Relaxed structures from a DFT study of HCl adsorbed on Ge(100)-(2×1), with one SH and one H on each dimer, and every SH on the same side of the row

They can include metastable forms and reference structures, such as a clean host or a free molecule. Learned potentials proposed many of the starting structures, and made any amorphous part.

A slab (ClGe56H25S4), relaxed in r2SCAN+rVV10 with the first 32 atoms held:
86
Lattice="11.3135 0 0 0 11.3135 0 0 0 29" pbc="T T F"
H 3.677 0.849 5.008
H 9.332 0.846 5.002
H 4.809 1.98 5.006
H 10.468 1.982 5.001
H 0.847 3.673 5.001
H 6.505 3.678 5.008
H 1.982 4.81 5.002
H 7.637 4.81 5.006
H 3.675 6.502 5
H 9.333 6.506 5.008
H 4.812 7.638 5.001
H 10.465 7.64 5.005
H 0.85 9.334 5.009
H 6.503 9.33 5.001
H 1.98 10.467 5.006
H 7.641 10.466 5
Ge 2.828 0 5.938
Ge 8.485 0 5.938
Ge 0 2.828 5.938
Ge 5.657 2.828 5.938
Ge 2.828 5.657 5.938
Ge 8.485 5.657 5.938
Ge 0 8.485 5.938
Ge 5.657 8.485 5.938
Ge 1.414 1.414 7.353
Ge 7.071 1.414 7.353
Ge 4.243 4.243 7.353
Ge 9.899 4.243 7.353
Ge 1.414 7.071 7.353
Ge 7.071 7.071 7.353
Ge 4.243 9.899 7.353
Ge 9.899 9.899 7.353
Ge 11.294 0.02 8.758
Ge 8.505 2.808 8.758
Ge 2.809 2.853 8.759
Ge 0.026 5.634 8.76
Ge 5.63 5.678 8.76
Ge 2.848 8.463 8.759
Ge 8.465 8.504 8.756
Ge 5.675 11.295 8.76
Ge 4.243 1.422 10.094
Ge 7.064 4.239 10.087
Ge 9.903 7.071 10.082
Ge 1.414 9.898 10.089
Ge 9.908 1.42 10.245
Ge 7.064 9.89 10.243
Ge 1.432 4.252 10.258
Ge 4.229 7.061 10.256
Ge 8.487 5.651 11.438
Ge 5.653 2.836 11.473
Ge 0.015 8.468 11.454
Ge 2.834 11.311 11.453
Ge 0.014 2.842 11.701
Ge 5.642 8.474 11.699
Ge 8.484 11.311 11.678
Ge 2.823 5.666 11.753
Ge 1.487 1.337 13.002
Ge 7.011 1.473 12.985
Ge 9.841 4.333 12.988
Ge 7.135 6.982 12.983
Ge 9.97 9.826 12.961
Ge 4.156 9.959 13.004
Ge 4.327 4.178 13.062
Ge 1.322 7.155 13.059
Ge 3.408 2.232 14.243
Ge 8.025 3.302 14.231
Ge 8.985 7.979 14.221
Ge 0.501 10.795 14.248
Ge 5.181 0.473 14.251
Ge 6.276 5.072 14.277
Ge 10.745 6.197 14.288
Ge 2.287 9.039 14.287
H 5.52 0.143 15.711
H 8.377 2.955 15.685
H 11.016 5.821 15.747
H 2.659 8.747 15.746
Cl 2.619 5.923 16.13
S 8.364 8.747 16.235
S 11.216 0.21 16.278
H 2.651 4.576 16.262
S 2.876 2.596 16.432
S 6.168 5.355 16.507
H 5.066 6.13 16.515
H 7.796 7.582 16.618
H 10.536 10.405 16.601
H 4.145 2.891 16.781
